Relaxed surfaces of AlFe2B2 (Cmmm)

Miller indices refer to the conventional cell with roughly a = 2.9 Å, b = 11.0 Å, c = 2.9 Å. A slab's termination, or an adsorbate's site, needn't be the most stable one. Unless it was free, the lattice is the bulk crystal's, which may come from another functional.

A (111) slab (6 Al, 12 B and 12 Fe atoms, net moment 16.6 μB), relaxed in r2SCAN:
30
Lattice="4.069 0 0 -1.0265 5.5632 0 0 0 24.9636" pbc="T T F"
B 0.954 3.024 7.136
Fe 3.084 3.629 7.335
Al 1.05 5.195 7.463
B 2.081 1.867 7.693
Fe 0.07 1.245 7.796
B 3.067 2.584 9.045
Fe 1.045 3.219 9.251
Al 3.087 4.824 9.473
Fe 2.068 0.864 9.788
B 0.026 1.464 9.902
B 1.052 2.237 11.086
Fe 3.092 2.859 11.2
Al 1.059 4.452 11.479
Fe 0.056 0.472 11.778
B 2.09 1.094 11.892
B 3.117 1.866 13.072
Fe 1.082 2.488 13.186
Al 3.121 4.071 13.485
Fe 2.115 0.101 13.764
B 0.086 0.723 13.878
B 1.112 1.496 15.061
Fe 3.139 2.095 15.175
Al 1.094 3.699 15.491
Fe -0.934 5.303 15.713
B 2.14 0.376 15.919
Fe 1.068 1.714 17.168
B 3.126 1.092 17.27
Al 3.13 3.327 17.5
Fe 1.097 4.893 17.629
B -0.842 5.498 17.828

A (101) slab (11 Al, 22 B and 22 Fe atoms, net moment 22.3 μB), relaxed in r2SCAN:
55
Lattice="4.069 0 0 0 10.9389 0 0 0 24.3121" pbc="T T F"
Al 0.974 5.469 6.979
B 1.077 3.296 7.094
B 1.077 7.643 7.094
Fe 3.023 3.926 7.257
Fe 3.023 7.013 7.257
B 4.03 2.24 7.856
B 4.03 8.699 7.856
Al 4.034 0 8.042
Fe 1.976 1.658 8.048
Fe 1.976 9.28 8.048
B 3.049 3.181 9.082
B 3.049 7.758 9.082
Fe 0.998 3.851 9.153
Al 3.038 5.469 9.16
Fe 0.998 7.088 9.153
Al 2.008 0 10.072
Fe 4.052 1.613 10.104
B 2.023 2.24 10.126
B 2.023 8.699 10.126
Fe 4.052 9.325 10.104
Fe 3.031 3.839 11.143
Al 0.996 5.469 11.149
Fe 3.031 7.1 11.143
B 0.997 3.205 11.154
B 0.997 7.734 11.154
Al 4.032 0 12.156
Fe 1.997 1.595 12.156
B 4.032 2.231 12.156
B 4.032 8.708 12.156
Fe 1.997 9.344 12.156
B 2.998 3.205 13.158
Fe 0.964 3.839 13.169
Al 2.999 5.469 13.163
Fe 0.964 7.1 13.169
B 2.998 7.734 13.158
Al 1.987 0 14.24
Fe 4.012 1.613 14.208
B 1.971 2.24 14.186
B 1.971 8.699 14.186
Fe 4.012 9.325 14.208
B 0.946 3.181 15.23
Fe 2.996 3.851 15.159
Al 0.957 5.469 15.152
Fe 2.996 7.088 15.159
B 0.946 7.758 15.23
Al 4.03 0 16.27
Fe 2.019 1.658 16.264
Fe 2.019 9.28 16.264
B 4.034 2.24 16.456
B 4.034 8.699 16.456
Fe 0.972 3.926 17.055
Fe 0.972 7.013 17.055
B 2.918 3.296 17.219
B 2.918 7.643 17.219
Al 3.021 5.469 17.333

A (041) slab (6 Al, 12 B and 12 Fe atoms, net moment 19.6 μB), relaxed in r2SCAN:
30
Lattice="2.8903 0 0 1.4452 7.92 0 0 0 24.7298" pbc="T T F"
B 2.89 1.529 7.123
Fe 2.89 3.701 7.305
Al 1.445 5.828 7.373
B 1.445 2.259 7.461
Fe 1.445 0.127 7.579
B 1.445 7.391 9.026
Fe 2.89 1.613 9.245
Al 1.445 3.754 9.386
Fe 2.89 5.922 9.588
B 1.445 0.159 9.748
B 1.445 5.323 11.026
Fe 1.445 7.47 11.199
Al 1.445 1.704 11.377
Fe 2.89 3.854 11.557
B 2.89 6.001 11.725
B 1.445 3.259 13.004
Fe 1.445 5.406 13.173
Al 2.89 7.557 13.353
Fe 2.89 1.79 13.531
B 2.89 3.937 13.704
B 1.445 1.181 14.982
Fe 1.445 3.338 15.142
Al 2.89 5.506 15.344
Fe 1.445 7.647 15.485
B 2.89 1.869 15.704
Fe 1.445 1.213 17.151
B 2.89 7.001 17.269
Al 2.89 3.432 17.357
Fe 1.445 5.559 17.425
B 1.445 7.731 17.606

A (061) slab (14 Al, 28 B and 28 Fe atoms, net moment 45.5 μB), relaxed in r2SCAN:
70
Lattice="2.8903 0 0 0 20.3706 0 0 0 24.9059" pbc="T T F"
Al 0 0.109 7.067
B 0 3.583 7.532
B 1.445 13.865 7.51
Fe 1.445 2.136 7.722
Fe 0 12.418 7.697
B 1.445 4.236 8.002
B 0 14.524 7.977
Fe 0 5.682 8.077
Fe 1.445 15.89 8.179
Al 0 17.942 8.521
Al 1.445 7.725 8.558
B 1.445 11.377 8.875
B 0 1.238 9.007
Fe 0 9.866 9.157
Fe 1.445 20.039 9.206
Fe 0 3.284 9.64
Fe 1.445 13.442 9.596
B 1.445 1.762 9.827
B 0 11.918 9.782
Al 0 15.523 10.136
Al 1.445 5.33 10.151
B 1.445 8.957 10.447
B 0 19.147 10.498
Fe 0 7.406 10.739
Fe 1.445 17.61 10.74
Fe 0 0.855 11.113
Fe 1.445 11.028 11.057
B 0 9.477 11.278
B 1.445 19.68 11.321
Al 1.445 2.94 11.733
Al 0 13.118 11.679
B 1.445 6.56 12.042
B 0 16.744 12.042
Fe 0 5.015 12.312
Fe 1.445 15.205 12.282
Fe 1.445 8.629 12.594
Fe 0 18.809 12.624
B 0 7.083 12.864
B 1.445 17.27 12.864
Al 1.445 0.526 13.227
Al 0 10.704 13.173
B 1.445 4.166 13.628
B 0 14.334 13.585
Fe 0 2.616 13.849
Fe 1.445 12.789 13.793
Fe 1.445 6.238 14.167
Fe 0 16.404 14.166
B 1.445 14.867 14.408
B 0 4.686 14.459
Al 0 8.314 14.755
Al 1.445 18.491 14.77
B 1.445 1.725 15.124
B 0 11.882 15.079
Fe 0 0.201 15.31
Fe 1.445 10.36 15.266
Fe 1.445 3.777 15.748
Fe 0 13.975 15.7
B 1.445 12.406 15.899
B 0 2.266 16.031
Al 0 5.919 16.348
Al 1.445 16.072 16.385
Fe 0 18.124 16.727
Fe 1.445 7.961 16.829
B 0 9.407 16.904
B 1.445 19.49 16.929
Fe 1.445 1.225 17.209
Fe 0 11.508 17.184
B 1.445 10.061 17.374
B 0 20.149 17.396
Al 1.445 13.534 17.839
